Relaxed surfaces of Sc5Co2 (C2/c)

Miller indices refer to the conventional cell with roughly a = 14.6 Å, b = 5.9 Å, c = 6.4 Å, beta = 96.6°. A slab's termination, or an adsorbate's site, needn't be the most stable one. Unless it was free, the lattice is the bulk crystal's, which may come from another functional.

A (111) slab with CO added as an adsorbate (CCo12OSc30), relaxed in r2SCAN with the first 21 atoms held:
44
Lattice="7.9097 0 0 -1.557 8.5556 0 0 0 26.2696" pbc="T T F"
Sc 5.593 1.404 6.34
Sc 0.572 8.111 6.331
Sc 6.009 4.635 6.597
Sc 3.908 6.875 7.485
Co -0.947 6.952 7.534
Co -0.414 2.944 7.646
Sc 2.487 2.393 7.78
Sc 1.007 5.16 7.781
Co 4.155 0.425 7.899
Co 3.88 4.593 8.083
Sc 7.666 0.636 8.498
Sc 5.328 2.719 9.091
Sc 0.9 7.86 9.408
Sc 6.188 5.776 9.474
Sc 0.395 3.213 10.247
Sc 3.037 5.168 10.363
Sc 3.784 8.319 10.521
Sc 3.152 1.887 11.318
Co 6.385 2.081 11.396
Sc 0.346 0.233 11.774
Co 5.419 6.594 11.766
Sc 0.283 5.925 11.963
Co 1.548 8.115 11.982
Co 2.123 4.068 12.369
Sc 5.396 4.273 12.48
Sc 3.191 6.403 13.22
Sc 5.574 0.968 13.386
Sc 0.213 2.923 13.546
Sc 2.382 0.46 14.298
Sc 6.049 6.875 14.362
Sc 3.23 3.478 14.687
Sc 0.831 5.599 15.185
Co 4.791 1.538 15.63
Co 4.295 5.697 15.864
Sc 7.683 0.962 16.042
Co 1.038 3.104 16.05
Sc 5.989 3.747 16.261
Co 0.284 7.827 16.253
Sc 3.189 7.824 16.264
C 0.178 4.543 16.952
Sc 2.772 1.574 17.152
Sc 2.651 4.915 17.439
Sc 6.697 6.362 17.456
O -0.783 4.41 17.957
